Relaxed surfaces of Ba2GaNbO6 (P63/mmc)

Miller indices refer to the conventional cell with roughly a = 5.8 Å, c = 18.8 Å. A slab's termination, or an adsorbate's site, needn't be the most stable one. Unless it was free, the lattice is the bulk crystal's, which may come from another functional.

A (10-13) slab (24 Ba, 12 Ga, 12 Nb and 72 O atoms), relaxed in r2SCAN with the first 44 atoms held:
120
Lattice="5.747 0 0 2.8735 24.0753 0 0 0 27.4623" pbc="T T F"
Ba 5.747 1.171 11.754
Ba 5.747 22.635 11.804
Ga 5.747 12.108 11.942
O 2.873 22.549 11.913
O 2.873 1.493 12.036
Ba 2.873 4.321 12.13
O 5.747 4.321 12.13
O 4.31 16.359 12.13
O 7.184 16.359 12.13
O 2.873 7.149 12.224
O 5.747 10.168 12.346
Ga 2.873 20.609 12.317
Ba 5.747 7.471 12.505
Ba 2.873 10.083 12.455
O 2.873 18.646 12.907
Ba 5.747 18.995 13.156
O 4.292 12.508 13.329
O 7.202 12.508 13.329
Nb 2.873 16.793 13.53
O 4.19 21.134 13.702
O 7.304 21.134 13.702
Ga 2.873 22.603 13.894
Nb 2.873 1.315 13.983
O 4.329 24.045 13.963
O 7.165 24.045 13.963
O 1.437 2.778 14.082
O 4.31 2.778 14.082
O 2.873 14.815 14.082
Ba 5.747 14.815 14.082
Nb 5.747 4.241 14.181
O 1.418 5.586 14.2
O 4.329 5.586 14.2
Ga 2.873 7.028 14.27
O 1.557 8.496 14.461
O 4.19 8.496 14.461
Nb 2.873 12.838 14.633
O 4.292 17.122 14.835
O 7.202 17.122 14.835
Ba 5.747 10.636 15.007
O 2.873 10.985 15.256
Ba 2.873 19.548 15.709
Ba 5.747 22.159 15.658
Ga 2.873 9.022 15.846
O 5.747 19.462 15.817
O 2.873 0.716 7.142
Ba 5.747 1.724 7.834
O 2.873 13.222 7.926
O 5.747 4.445 8.112
Ba 5.747 7.483 8.243
O 2.873 7.629 8.324
O 5.747 10.225 8.419
O 4.309 19.537 8.425
O 7.185 19.537 8.425
Ga 2.873 14.86 8.518
Ga 5.747 23.703 8.532
Ba 5.747 12.888 8.641
Ba 2.873 10.421 8.684
O 5.747 21.92 9.071
Ba 2.873 21.772 9.236
O 4.321 15.493 9.373
O 7.173 15.493 9.373
Nb 5.747 19.932 9.447
O 1.54 0.358 9.686
O 4.207 0.358 9.686
Nb 5.747 4.433 9.914
Ba 2.873 18.084 10.024
Ga 2.873 1.774 10.068
O 1.423 3.027 10.079
O 4.324 3.027 10.079
O 1.386 5.91 10.156
O 4.361 5.91 10.156
Nb 2.873 7.282 10.173
Ga 5.747 10.058 10.331
O 5.747 17.826 10.262
O 1.456 8.704 10.377
O 4.291 8.704 10.377
O 4.403 11.672 10.567
O 7.091 11.672 10.567
Nb 5.747 16.01 10.749
O 4.328 20.26 11.052
O 7.166 20.26 11.052
Ba 2.873 13.728 11.349
O 5.747 14.088 11.378
O 4.29 13.248 16.034
O 7.204 13.248 16.034
O 2.873 22.443 16.013
O 2.873 1.141 16.113
Ba 5.747 1.304 16.058
O 5.747 3.975 16.157
Ga 5.747 17.495 16.245
Ba 5.747 6.953 16.279
O 2.873 7.081 16.286
Ba 2.873 4.35 16.417
O 5.747 15.652 16.713
Ba 2.873 15.782 17.021
O 1.495 9.347 17.346
O 4.252 9.347 17.346
Nb 5.747 13.925 17.558
O 4.435 18.132 17.688
O 7.059 18.132 17.688
Ga 5.747 19.633 17.693
Nb 2.873 22.395 17.862
Nb 2.873 1.183 17.993
Ba 2.873 12.087 18.034
Ga 5.747 4.145 18.106
O 4.237 20.873 18.113
O 7.257 20.873 18.113
O 4.291 23.658 18.131
O 7.203 23.658 18.131
O 1.472 2.361 18.195
O 4.275 2.361 18.195
O 1.374 5.295 18.303
O 4.373 5.295 18.303
Nb 5.747 9.881 18.341
O 5.747 11.752 18.25
O 4.304 14.157 18.635
O 7.19 14.157 18.635
Ba 2.873 7.059 18.972
Ba 2.873 18.957 19.334
O 5.747 9.052 19.914

A (11-22) slab (32 Ba, 16 Ga, 16 Nb and 96 O atoms), relaxed in r2SCAN with the first 68 atoms held:
160
Lattice="9.9541 0 0 0 19.741 0 0 0 28.1847" pbc="T T F"
O 8.274 0.505 12.006
O 0.84 5.607 12.038
O 6.657 10.375 12.006
O 4.137 15.477 12.038
Ba 3.318 0.914 12.131
O 5.817 5.596 12.073
Ba 1.659 10.785 12.131
O 9.114 15.466 12.073
Ga 0 1.628 12.348
Ga 4.977 11.499 12.348
O 1.521 2.844 12.718
Ba 6.636 2.844 12.718
O 2.489 7.779 12.718
O 7.466 7.779 12.718
O 3.456 12.714 12.718
Ba 8.295 12.714 12.718
O 2.489 17.65 12.718
O 7.466 17.65 12.718
Ga 0 4.06 13.088
Ga 4.977 13.93 13.088
Ba 3.318 4.774 13.305
Ba 1.659 14.644 13.305
O 0.84 0.081 13.398
O 5.817 0.092 13.363
O 8.274 5.183 13.43
O 4.137 9.952 13.398
O 9.114 9.962 13.363
O 6.657 15.054 13.43
Nb 6.636 6.204 13.74
Nb 8.295 16.075 13.74
O 9.194 2.461 13.978
O 5.737 12.331 13.978
Ba 0 7.361 14.092
O 4.977 7.361 14.092
O 0 17.231 14.092
Ba 4.977 17.231 14.092
O 4.217 2.391 14.207
O 0.76 12.261 14.207
Nb 3.318 8.518 14.444
Nb 1.659 18.388 14.444
O 0.84 4.759 14.822
O 5.817 4.77 14.787
O 1.68 9.539 14.755
O 4.137 14.63 14.822
O 9.114 14.641 14.787
O 3.297 19.409 14.755
Ba 8.295 0.078 14.88
Ba 6.636 9.948 14.88
Ga 4.977 0.792 15.097
Ga 0 10.662 15.097
Ba 1.659 2.007 15.467
O 6.498 2.007 15.467
O 2.489 6.943 15.467
O 7.466 6.943 15.467
Ba 3.318 11.878 15.467
O 8.433 11.878 15.467
O 2.489 16.813 15.467
O 7.466 16.813 15.467
Ga 4.977 3.223 15.837
Ga 0 13.094 15.837
Ba 8.295 3.937 16.054
O 4.137 9.126 16.112
O 9.114 9.115 16.147
Ba 6.636 13.808 16.054
O 0.84 18.996 16.112
O 5.817 18.986 16.147
O 3.297 4.346 16.179
O 1.68 14.217 16.179
O 0.557 0.569 7.852
O 4.319 11.816 8.236
O 4.656 9.019 8.523
Ba 5.091 18.645 8.741
O 4.169 3.935 8.848
O 0.687 13.733 8.789
O 3.452 1.184 9.007
Nb 3.526 10.315 9.011
Nb 1.781 0.327 9.128
O 1.71 11.115 9.204
Ba 6.687 11.65 9.415
O 4.234 16.32 9.449
Ba 8.285 1.819 9.492
O 0.824 6.267 9.467
Ga 0.263 12.119 9.635
Ga 4.951 2.481 9.691
O 2.304 18.356 9.687
Ba 3.165 13.574 9.754
O 6.523 3.732 9.998
Ba 1.798 3.959 9.959
O 8.228 13.845 9.983
O 2.491 8.662 10.099
O 7.34 18.355 10.069
O 7.488 8.455 10.168
O 5.902 0.937 10.349
Ga 4.871 4.81 10.429
Ga 9.925 14.537 10.355
O 9.033 10.907 10.494
O 0.849 0.936 10.627
Ba 8.391 5.945 10.606
O 3.399 5.962 10.742
O 4.197 10.776 10.728
Ba 6.615 15.547 10.676
O 1.6 15.848 10.7
Nb 1.654 7.191 10.847
Nb 3.262 16.784 10.994
Ba 4.997 8.203 11.214
O 4.231 3.172 11.339
O 0.728 13.076 11.296
O 4.844 18.224 11.299
O 9.205 3.171 11.357
O 0.01 8.201 11.408
O 5.707 13.149 11.381
Ba 9.923 17.988 11.402
Nb 8.305 9.339 11.556
Nb 6.659 19.144 11.687
Nb 1.682 5.448 16.498
Nb 3.328 15.253 16.629
O 4.228 1.68 16.828
O 9.208 1.679 16.846
Ba 4.946 6.604 16.783
O 0.73 11.443 16.803
O 4.987 16.392 16.777
O 9.822 6.368 16.886
O 5.705 11.517 16.889
Ba 0.02 16.39 16.971
Nb 8.239 7.808 17.191
Nb 6.631 17.401 17.338
O 8.376 18.63 17.442
O 6.577 8.745 17.484
Ba 1.638 9.046 17.509
O 9.174 13.816 17.457
O 5.826 3.915 17.558
Ba 3.414 18.647 17.579
O 4.056 13.686 17.69
Ga 9.848 0.042 17.756
O 0.925 3.914 17.836
Ga 4.948 10.056 17.829
O 2.511 16.138 18.016
O 2.363 6.237 18.116
O 7.468 15.931 18.086
Ba 6.775 0.892 18.226
O 1.546 1.12 18.187
O 3.251 10.747 18.202
Ba 8.142 11.019 18.431
Ga 9.928 2.371 18.494
O 7.281 6.236 18.497
Ga 5.24 12.473 18.549
Ba 3.308 3.033 18.693
O 9.211 8.273 18.736
O 5.801 18.325 18.717
Ba 1.71 12.942 18.77
O 6.687 13.478 18.981
Nb 6.758 4.525 19.057
O 8.429 3.667 19.178
Nb 8.503 14.278 19.174
O 9.146 0.917 19.337
Ba 0.114 5.948 19.444
O 5.665 10.86 19.395
O 9.633 15.573 19.662
O 9.296 12.776 19.949
O 5.535 4.282 20.333
